Relaxed structures from a DFT study of HCl adsorbed on AlN(0001), with NH2 on three in four of the top Al atoms and NH3 on the rest

They can include metastable forms and reference structures, such as a clean host or a free molecule. Learned potentials proposed many of the starting structures, and made any amorphous part.

A slab (Al48ClH37N60), relaxed in r2SCAN+rVV10 with the first 57 atoms held:
146
Lattice="10.7517 0 0 -5.3759 9.3113 0 0 0 29" pbc="T T F"
H 1.787 0.009 5
H -0.886 1.552 5
H 1.786 3.095 5
H 7.163 3.113 5
H 4.49 4.656 5
H 1.787 6.216 5
H 7.163 6.199 5
H -0.885 7.759 5
H 1.787 9.303 5
N 7.169 0.002 6.022
N 4.48 1.552 6.023
N 9.854 1.552 6.022
N 1.793 3.106 6.022
N 7.169 3.103 6.022
N -0.896 4.656 6.023
N 4.478 4.656 6.022
N -3.583 6.209 6.023
N 1.793 6.206 6.022
N -0.897 7.76 6.023
N 4.48 7.759 6.023
N -3.583 9.31 6.023
Al 3.621 0.063 6.587
Al 0.896 1.552 6.617
Al 6.199 1.552 6.587
Al 3.62 3.041 6.587
Al -1.755 3.167 6.587
Al 0.823 4.656 6.587
Al 6.272 4.656 6.617
Al -1.755 6.144 6.587
Al 3.62 6.271 6.587
Al 0.896 7.76 6.617
Al 6.199 7.759 6.587
Al 3.621 9.248 6.587
N 3.584 0 8.482
N 8.96 0 8.482
N 0.896 1.552 8.482
N 6.272 1.552 8.482
N -1.792 3.104 8.482
N 3.584 3.104 8.482
N 0.896 4.656 8.482
N 6.272 4.656 8.482
N -1.792 6.207 8.482
N 3.584 6.207 8.482
N -4.48 7.759 8.482
N 0.896 7.759 8.482
Al 1.792 0 9.07
Al 7.168 0 9.07
Al -0.896 1.552 9.07
Al 4.48 1.552 9.07
Al 1.792 3.104 9.07
Al 7.168 3.104 9.07
Al -0.896 4.656 9.07
Al 4.48 4.656 9.07
Al -3.584 6.207 9.07
Al 1.792 6.207 9.07
Al -0.896 7.759 9.07
Al 4.48 7.759 9.07
N 1.791 0.007 10.95
N 7.166 0.002 10.95
N 7.167 3.109 10.949
N 7.162 6.204 10.946
N -0.891 7.759 10.943
N -0.891 1.549 10.951
N 4.479 1.553 10.958
N 1.789 3.1 10.953
N -0.896 4.652 10.956
N 4.483 4.651 10.952
N 1.793 6.211 10.956
N 4.48 7.76 10.953
Al 8.958 0.002 11.57
Al 0.894 1.552 11.59
Al 6.276 1.558 11.567
Al 3.579 3.106 11.573
Al 8.957 3.093 11.567
Al 0.899 4.652 11.558
Al 6.272 4.655 11.583
Al -1.797 6.212 11.552
Al 3.594 6.204 11.558
Al -4.476 7.763 11.56
Al 0.895 7.767 11.567
Al -1.793 9.304 11.56
N 6.272 1.566 13.446
N 8.962 3.091 13.448
N 0.898 4.665 13.449
N -1.798 6.211 13.423
N 3.594 6.199 13.446
N -4.477 7.766 13.435
N 0.899 7.763 13.446
N -1.786 9.295 13.438
N 3.579 9.303 13.45
N 0.896 1.556 13.471
N 3.571 3.101 13.463
N 6.268 4.658 13.46
Al 4.479 1.542 13.988
Al -0.911 4.656 13.97
Al 1.795 6.225 13.978
Al 4.483 7.757 14.007
Al 1.8 0 14.07
Al 7.161 0.008 14.083
Al 9.852 1.537 14.104
Al 1.777 3.105 14.098
Al 7.173 3.113 14.092
Al 4.489 4.635 14.088
Al -3.585 6.214 14.063
Al -0.892 7.745 14.077
N 1.893 0.092 15.924
N 6.994 0.109 15.897
N 4.431 1.393 15.915
N 9.871 1.394 15.938
N 1.603 3.116 15.946
N 7.279 3.218 15.933
N 4.435 4.605 15.93
N -0.933 4.703 15.899
N 1.924 6.118 15.901
N 7.063 6.216 15.912
N -0.783 7.557 15.919
N 4.647 7.774 15.924
H 2.806 5.582 16.055
H 5.506 7.222 16.144
H 4.849 8.76 16.143
H 5.207 0.756 16.174
H 3.509 0.968 16.173
H 7.084 1.063 16.224
H -1.839 4.331 16.212
H 7.068 5.253 16.24
H -0.85 5.71 16.18
H 1.031 0.502 16.278
H -0.175 4.109 16.26
H 1.176 5.587 16.328
H 0.06 7.997 16.281
H 9.09 1.007 16.449
H 1.756 2.215 16.382
H 4.571 2.27 16.403
H 7.942 2.65 16.441
H -2.938 6.655 16.428
H -3.407 8.528 16.426
H -0.373 2.041 16.523
H 6.452 3.365 16.495
H 2.053 3.788 16.548
H 3.9 3.981 16.51
H 5.023 5.177 16.52
H -1.519 7.939 16.499
H 2.041 6.907 16.581
H 3.932 7.536 16.638
H 1.992 8.836 16.647
Cl 2.696 7.654 18.363

A slab (Al48ClH37N60), relaxed in r2SCAN+rVV10 with the first 57 atoms held:
146
Lattice="10.7517 0 0 -5.3759 9.3113 0 0 0 29" pbc="T T F"
H 1.787 0.009 5
H -0.886 1.552 5
H 1.786 3.095 5
H 7.163 3.113 5
H 4.49 4.656 5
H 1.787 6.216 5
H 7.163 6.199 5
H -0.885 7.759 5
H 1.787 9.303 5
N 7.169 0.002 6.022
N 4.48 1.552 6.023
N 9.854 1.552 6.022
N 1.793 3.106 6.022
N 7.169 3.103 6.022
N -0.896 4.656 6.023
N 4.478 4.656 6.022
N -3.583 6.209 6.023
N 1.793 6.206 6.022
N -0.897 7.76 6.023
N 4.48 7.759 6.023
N -3.583 9.31 6.023
Al 3.621 0.063 6.587
Al 0.896 1.552 6.617
Al 6.199 1.552 6.587
Al 3.62 3.041 6.587
Al -1.755 3.167 6.587
Al 0.823 4.656 6.587
Al 6.272 4.656 6.617
Al -1.755 6.144 6.587
Al 3.62 6.271 6.587
Al 0.896 7.76 6.617
Al 6.199 7.759 6.587
Al 3.621 9.248 6.587
N 3.584 0 8.482
N 8.96 0 8.482
N 0.896 1.552 8.482
N 6.272 1.552 8.482
N -1.792 3.104 8.482
N 3.584 3.104 8.482
N 0.896 4.656 8.482
N 6.272 4.656 8.482
N -1.792 6.207 8.482
N 3.584 6.207 8.482
N -4.48 7.759 8.482
N 0.896 7.759 8.482
Al 1.792 0 9.07
Al 7.168 0 9.07
Al -0.896 1.552 9.07
Al 4.48 1.552 9.07
Al 1.792 3.104 9.07
Al 7.168 3.104 9.07
Al -0.896 4.656 9.07
Al 4.48 4.656 9.07
Al -3.584 6.207 9.07
Al 1.792 6.207 9.07
Al -0.896 7.759 9.07
Al 4.48 7.759 9.07
N 1.791 0.007 10.945
N 7.162 6.203 10.945
N -0.889 7.757 10.945
N -0.892 1.549 10.951
N 4.481 1.554 10.958
N 1.787 3.103 10.951
N 7.169 3.108 10.952
N -0.894 4.654 10.958
N 4.484 4.651 10.951
N 1.794 6.212 10.951
N 4.478 7.759 10.958
N 1.788 9.31 10.951
Al 8.954 0.003 11.567
Al 0.895 1.554 11.582
Al 6.278 1.556 11.567
Al 3.576 3.107 11.567
Al 8.96 3.096 11.566
Al 0.903 4.661 11.566
Al 6.271 4.654 11.583
Al -1.798 6.211 11.552
Al 3.586 6.199 11.567
Al -4.473 7.762 11.553
Al 0.898 7.759 11.581
Al -1.793 9.305 11.552
N -1.805 6.212 13.427
N -4.47 7.768 13.428
N -1.79 9.299 13.427
N 0.896 1.554 13.461
N 6.275 1.563 13.451
N -1.783 3.095 13.45
N 3.564 3.099 13.452
N 0.902 4.675 13.451
N 6.271 4.655 13.462
N 3.598 6.193 13.452
N 0.898 7.759 13.46
N 3.572 9.308 13.451
Al 4.474 1.544 13.969
Al -0.899 4.664 13.967
Al 4.49 7.758 13.97
Al 1.801 0.005 14.063
Al 7.155 0.004 14.089
Al 9.858 1.538 14.088
Al 1.768 3.111 14.085
Al 7.179 3.113 14.089
Al 4.486 4.632 14.085
Al 1.81 6.225 14.085
Al 7.16 6.214 14.065
Al -0.897 7.749 14.059
N 1.876 0.103 15.924
N 7.005 0.055 15.933
N 9.889 1.383 15.932
N 4.421 1.471 15.901
N 1.579 3.167 15.928
N 7.296 3.217 15.933
N 4.534 4.44 15.928
N -0.943 4.75 15.896
N 7.039 6.231 15.926
N 1.953 6.362 15.925
N -0.854 7.646 15.921
N 4.583 7.753 15.901
H 1.026 0.568 16.239
H 5.208 0.889 16.214
H 3.516 1.03 16.175
H -1.841 4.361 16.21
H 7.064 5.263 16.243
H -0.875 5.753 16.17
H 5.417 7.19 16.175
H -0.025 8.154 16.23
H 4.695 8.727 16.21
H 4.516 2.423 16.265
H -0.169 4.198 16.273
H 3.711 7.362 16.269
H 7.172 0.919 16.425
H 9.053 1.102 16.422
H 7.958 2.637 16.426
H 1.78 4.039 16.398
H 3.674 4.192 16.396
H 2.606 5.75 16.394
H -2.933 6.665 16.407
H -1.618 8.123 16.386
H -3.521 8.522 16.404
H -0.357 2.08 16.464
H 1.888 2.399 16.508
H 6.441 3.313 16.464
H 5.048 5.094 16.503
H 1.14 6.481 16.513
H 1.971 8.579 16.47
Cl -0.427 6.703 18.926
H -0.206 6.347 20.138
